Relaxed structures: Fm-3m LiF(100) on P63/mmc MoSe2(0001)

6 cells of LiF(100) on 5 of MoSe2(0001), with [01-1] along [1-100]; the film is strained by +2.2% and −1.7% in the plane and +0.0% along its normal. The learned potential PET-MAD placed the film on the substrate, for up to three pairs of terminations. DFT then relaxed up to 6 Å on each side of the interface, with the rest of the substrate held and the rest of the film rigid, and the same atoms of each slab alone.

The interface (54 F, 54 Li, 20 Mo and 40 Se atoms), relaxed in r2SCAN+rVV10:
168
Lattice="0 5.733 0 -8.2749 -2.8665 0 0 0 56" pbc="T T F"
Se -6.615 -1.911 7.023
Se -8.27 0.955 7.023
Se -4.96 0.955 7.023
Se -1.65 0.955 7.023
Se -3.305 3.822 7.023
Mo -8.272 -0.956 8.678
Mo -4.962 -0.956 8.678
Mo -6.617 1.91 8.678
Mo -3.307 1.91 8.678
Mo -1.652 4.777 8.678
Se -6.617 -1.912 10.327
Se -8.273 0.954 10.327
Se -4.963 0.954 10.327
Se -1.653 0.954 10.327
Se -3.308 3.821 10.327
Se -4.965 -0.956 13.612
Se -6.62 1.911 13.612
Se -3.31 1.911 13.612
Se 0 1.911 13.612
Se -1.655 4.777 13.612
Mo -6.62 -1.911 15.271
Mo -4.965 0.956 15.271
Mo -1.655 0.956 15.271
Mo -3.31 3.822 15.271
Mo 0 3.822 15.271
Se -4.965 -0.956 16.93
Se -6.62 1.911 16.93
Se -3.31 1.911 16.93
Se 0 1.911 16.93
Se -1.655 4.777 16.93
Se -6.62 -1.911 20.175
Se -4.965 0.956 20.175
Se -1.655 0.956 20.175
Se -3.31 3.822 20.175
Se 0 3.822 20.175
Mo -4.965 -0.956 21.834
Mo -6.62 1.911 21.834
Mo -3.31 1.911 21.834
Mo 0 1.911 21.834
Mo -1.655 4.777 21.834
Se -6.62 -1.911 23.493
Se -4.965 0.956 23.493
Se -1.655 0.956 23.493
Se -3.31 3.822 23.493
Se 0 3.822 23.493
Se -4.965 -0.96 26.724
Se -6.619 1.907 26.724
Se -3.309 1.909 26.723
Se 0 1.909 26.723
Se -1.655 4.772 26.725
Mo -6.621 -1.915 28.379
Mo -8.273 0.951 28.381
Mo -4.963 0.952 28.379
Mo -1.655 0.952 28.378
Mo -3.311 3.818 28.382
Se -4.97 -0.958 30.033
Se -6.614 1.908 30.033
Se -3.307 1.905 30.035
Se -0.003 1.905 30.035
Se -1.654 4.776 30.032
F -7.195 -2.446 33.039
F -7.193 0.418 33.037
F -4.434 0.421 33.039
F -1.677 0.423 33.041
F -4.436 3.284 33.037
F -1.677 3.282 33.037
Li -5.813 -1.015 33.101
Li -3.055 -1.016 33.107
Li -5.817 1.851 33.101
Li -3.057 1.851 33.097
Li -0.298 1.85 33.097
Li -0.299 4.717 33.107
Li -7.194 -2.448 35.042
F -5.814 -1.016 35.046
F -3.056 -1.017 35.046
Li -7.194 0.416 35.042
Li -4.436 0.418 35.042
Li -1.678 0.419 35.043
F -5.816 1.851 35.046
F -3.057 1.851 35.047
F -0.298 1.851 35.047
Li -4.436 3.282 35.042
Li -1.678 3.281 35.043
F -0.299 4.716 35.046
F -7.194 -2.45 37.028
Li -5.815 -1.017 37.035
Li -3.057 -1.017 37.035
F -7.194 0.416 37.028
F -4.436 0.416 37.028
F -1.678 0.416 37.028
Li -5.816 1.849 37.035
Li -3.057 1.849 37.036
Li -0.298 1.85 37.036
F -4.436 3.283 37.028
F -1.678 3.283 37.028
Li -0.299 4.716 37.035
Li -7.194 -2.45 39.017
F -5.815 -1.017 39.017
F -3.057 -1.017 39.017
Li -7.194 0.416 39.017
Li -4.436 0.416 39.017
Li -1.677 0.416 39.017
F -5.815 1.849 39.017
F -3.057 1.849 39.017
F -0.298 1.849 39.017
Li -4.436 3.283 39.017
Li -1.677 3.283 39.017
F -0.298 4.716 39.017
F -7.194 -2.45 41
Li -5.815 -1.017 41
Li -3.057 -1.017 41
F -7.194 0.416 41
F -4.436 0.416 41
F -1.677 0.416 41
Li -5.815 1.849 41
Li -3.057 1.849 41
Li -0.298 1.849 41
F -4.436 3.283 41
F -1.677 3.283 41
Li -0.298 4.716 41
Li -7.194 -2.45 42.983
F -5.815 -1.017 42.983
F -3.057 -1.017 42.983
Li -7.194 0.416 42.983
Li -4.436 0.416 42.983
Li -1.677 0.416 42.983
F -5.815 1.849 42.983
F -3.057 1.849 42.983
F -0.298 1.849 42.983
Li -4.436 3.283 42.983
Li -1.677 3.283 42.983
F -0.298 4.716 42.983
F -7.194 -2.45 44.967
Li -5.815 -1.017 44.967
Li -3.057 -1.017 44.967
F -7.194 0.416 44.967
F -4.436 0.416 44.967
F -1.677 0.416 44.967
Li -5.815 1.849 44.967
Li -3.057 1.849 44.967
Li -0.298 1.849 44.967
F -4.436 3.283 44.967
F -1.677 3.283 44.967
Li -0.298 4.716 44.967
Li -7.189 -2.448 46.963
F -5.812 -1.018 46.953
F -3.054 -1.018 46.953
Li -7.189 0.418 46.963
Li -4.431 0.418 46.963
Li -1.673 0.418 46.963
F -5.812 1.849 46.953
F -3.054 1.849 46.953
F -0.295 1.849 46.953
Li -4.431 3.285 46.963
Li -1.673 3.285 46.963
F -0.295 4.715 46.953
Li -5.813 -1.019 48.894
Li -3.054 -1.019 48.894
Li -5.813 1.848 48.894
Li -3.054 1.848 48.894
Li -0.296 1.848 48.894
Li -0.296 4.714 48.894
F -7.19 -2.451 48.977
F -7.19 0.416 48.977
F -4.431 0.416 48.977
F -1.673 0.416 48.977
F -4.431 3.282 48.977
F -1.673 3.282 48.977

The strained slab of Fm-3m LiF(100) alone (54 F and 54 Li atoms), relaxed in r2SCAN+rVV10:
108
Lattice="0 5.733 0 -8.2749 -2.8665 0 0 0 30.24" pbc="T T F"
F -7.193 -2.454 7.16
Li -5.815 -1.021 7.219
Li -3.056 -1.023 7.219
F -7.193 0.413 7.16
F -4.435 0.413 7.159
F -1.677 0.412 7.16
Li -5.815 1.845 7.218
Li -3.056 1.844 7.218
Li -0.298 1.845 7.219
F -4.435 3.279 7.159
F -1.676 3.279 7.16
Li -0.298 4.71 7.219
Li -7.195 -2.455 9.156
F -5.814 -1.02 9.168
F -3.056 -1.021 9.168
Li -7.195 0.413 9.156
Li -4.436 0.412 9.156
Li -1.678 0.412 9.156
F -5.814 1.846 9.168
F -3.056 1.845 9.168
F -0.298 1.846 9.168
Li -4.437 3.279 9.156
Li -1.679 3.278 9.158
F -0.298 4.713 9.168
F -7.195 -2.453 11.152
Li -5.817 -1.021 11.152
Li -3.06 -1.022 11.153
F -7.195 0.413 11.152
F -4.436 0.413 11.152
F -1.678 0.413 11.152
Li -5.817 1.847 11.152
Li -3.058 1.844 11.152
Li -0.299 1.846 11.152
F -4.436 3.28 11.152
F -1.678 3.279 11.152
Li -0.3 4.713 11.153
Li -7.196 -2.453 13.139
F -5.817 -1.02 13.139
F -3.059 -1.02 13.139
Li -7.196 0.413 13.139
Li -4.438 0.413 13.139
Li -1.68 0.413 13.139
F -5.817 1.847 13.139
F -3.059 1.847 13.139
F -0.301 1.847 13.139
Li -4.438 3.28 13.139
Li -1.68 3.28 13.139
F -0.301 4.713 13.139
F -7.196 -2.453 15.122
Li -5.817 -1.02 15.122
Li -3.059 -1.02 15.122
F -7.196 0.413 15.122
F -4.438 0.413 15.122
F -1.68 0.413 15.122
Li -5.817 1.847 15.122
Li -3.059 1.847 15.122
Li -0.301 1.847 15.122
F -4.438 3.28 15.122
F -1.68 3.28 15.122
Li -0.301 4.713 15.122
Li -7.196 -2.453 17.105
F -5.817 -1.02 17.105
F -3.059 -1.02 17.105
Li -7.196 0.413 17.105
Li -4.438 0.413 17.105
Li -1.68 0.413 17.105
F -5.817 1.847 17.105
F -3.059 1.847 17.105
F -0.301 1.847 17.105
Li -4.438 3.28 17.105
Li -1.68 3.28 17.105
F -0.301 4.713 17.105
F -7.196 -2.453 19.088
Li -5.817 -1.02 19.088
Li -3.059 -1.02 19.088
F -7.196 0.413 19.088
F -4.438 0.413 19.088
F -1.68 0.413 19.088
Li -5.817 1.847 19.088
Li -3.059 1.847 19.088
Li -0.301 1.847 19.088
F -4.438 3.28 19.088
F -1.68 3.28 19.088
Li -0.301 4.713 19.088
Li -7.191 -2.451 21.084
F -5.814 -1.021 21.074
F -3.056 -1.021 21.074
Li -7.191 0.415 21.084
Li -4.433 0.415 21.084
Li -1.675 0.415 21.084
F -5.814 1.846 21.074
F -3.056 1.846 21.074
F -0.298 1.846 21.074
Li -4.433 3.282 21.084
Li -1.675 3.282 21.084
F -0.298 4.712 21.074
Li -5.815 -1.022 23.016
Li -3.057 -1.022 23.016
Li -5.815 1.845 23.016
Li -3.057 1.845 23.016
Li -0.298 1.845 23.016
Li -0.298 4.711 23.016
F -7.192 -2.454 23.098
F -7.192 0.413 23.098
F -4.434 0.413 23.098
F -1.675 0.413 23.098
F -4.434 3.279 23.098
F -1.675 3.279 23.098
